Relaxed structures: P-3m1 Co2AlSi2(11-20) on Fm-3m Na2S(110)

1 cell of Co2AlSi2(11-20) on 1 of Na2S(110), with [0001] along [1-10]; the film is strained by +0.0% and −3.7% in the plane and +1.2% along its normal. The learned potential PET-MAD placed the film on the substrate, for up to three pairs of terminations. DFT then relaxed up to 6 Å on each side of the interface, with the rest of the substrate held and the rest of the film rigid, and the same atoms of each slab alone.

The interface (6 Al, 12 Co, 16 Na, 8 S and 12 Si atoms), relaxed in r2SCAN+rVV10:
54
Lattice="4.5791 0 0 0 6.4759 0 0 0 43.2" pbc="T T F"
Na 0.003 1.747 7.451
S 2.294 3.237 7.479
Na 0.004 4.723 7.457
S 0 0.001 9.632
Na 2.29 1.627 9.712
Na 2.289 4.849 9.709
Na 0 1.619 11.98
S 2.29 3.238 11.98
Na 0 4.857 11.98
S 0 0 14.27
Na 2.29 1.619 14.27
Na 2.29 4.857 14.27
Na 0 1.619 16.559
S 2.29 3.238 16.559
Na 0 4.857 16.559
S 0 0 18.849
Na 2.29 1.619 18.849
Na 2.29 4.857 18.849
Na 4.562 1.652 21.138
S 2.278 3.25 21.101
Na 4.577 4.849 21.127
S 0.001 0.055 23.443
Na 2.217 1.702 23.443
Na 2.32 4.846 23.356
Al 4.22 1.184 25.63
Co 0.366 5.489 25.737
Si 1.213 3.333 25.837
Co 3.46 3.324 25.845
Si 2.593 5.417 26.078
Si 2.626 2.296 27.748
Si 1.226 0.105 27.755
Co 3.485 0.13 27.765
Co 0.388 2.227 27.764
Al 4.288 4.422 27.755
Al 4.227 1.188 29.736
Si 1.261 3.316 29.722
Co 3.494 3.358 29.716
Co 0.402 5.493 29.714
Si 2.635 5.531 29.733
Si 1.26 0.077 31.703
Co 3.492 0.116 31.679
Co 0.411 2.258 31.678
Si 2.642 2.298 31.703
Al 4.241 4.424 31.684
Al 4.242 1.187 33.624
Co 3.491 3.372 33.632
Co 0.411 5.479 33.628
Si 1.247 3.328 33.691
Si 2.654 5.524 33.693
Si 1.284 0.127 35.554
Co 3.539 0.131 35.558
Co 0.365 2.244 35.556
Si 2.618 2.251 35.553
Al 4.248 4.427 35.786

The strained slab of P-3m1 Co2AlSi2(11-20) alone (6 Al, 12 Co and 12 Si atoms), relaxed in r2SCAN+rVV10:
30
Lattice="4.5791 0 0 0 6.4759 0 0 0 24" pbc="T T F"
Al 4.225 1.2 6.933
Si 1.271 3.365 7.145
Co 3.524 3.388 7.14
Co 0.347 5.487 7.14
Si 2.599 5.51 7.146
Si 1.235 0.101 9.022
Si 2.635 2.298 9.021
Co 3.476 0.15 9.071
Co 0.394 2.248 9.071
Al 4.225 4.437 9.077
Al 4.224 1.199 11.025
Si 1.251 3.327 11.016
Co 3.48 3.368 11.018
Co 0.39 5.506 11.019
Si 2.619 5.546 11.017
Si 1.244 0.088 12.998
Co 3.475 0.128 12.974
Co 0.395 2.27 12.973
Si 2.626 2.31 12.998
Al 4.224 4.436 12.979
Al 4.226 1.198 14.919
Co 3.474 3.384 14.927
Co 0.395 5.491 14.924
Si 1.231 3.34 14.987
Si 2.637 5.536 14.988
Si 1.268 0.139 16.849
Si 2.602 2.263 16.849
Co 3.523 0.143 16.853
Co 0.349 2.256 16.852
Al 4.232 4.439 17.081
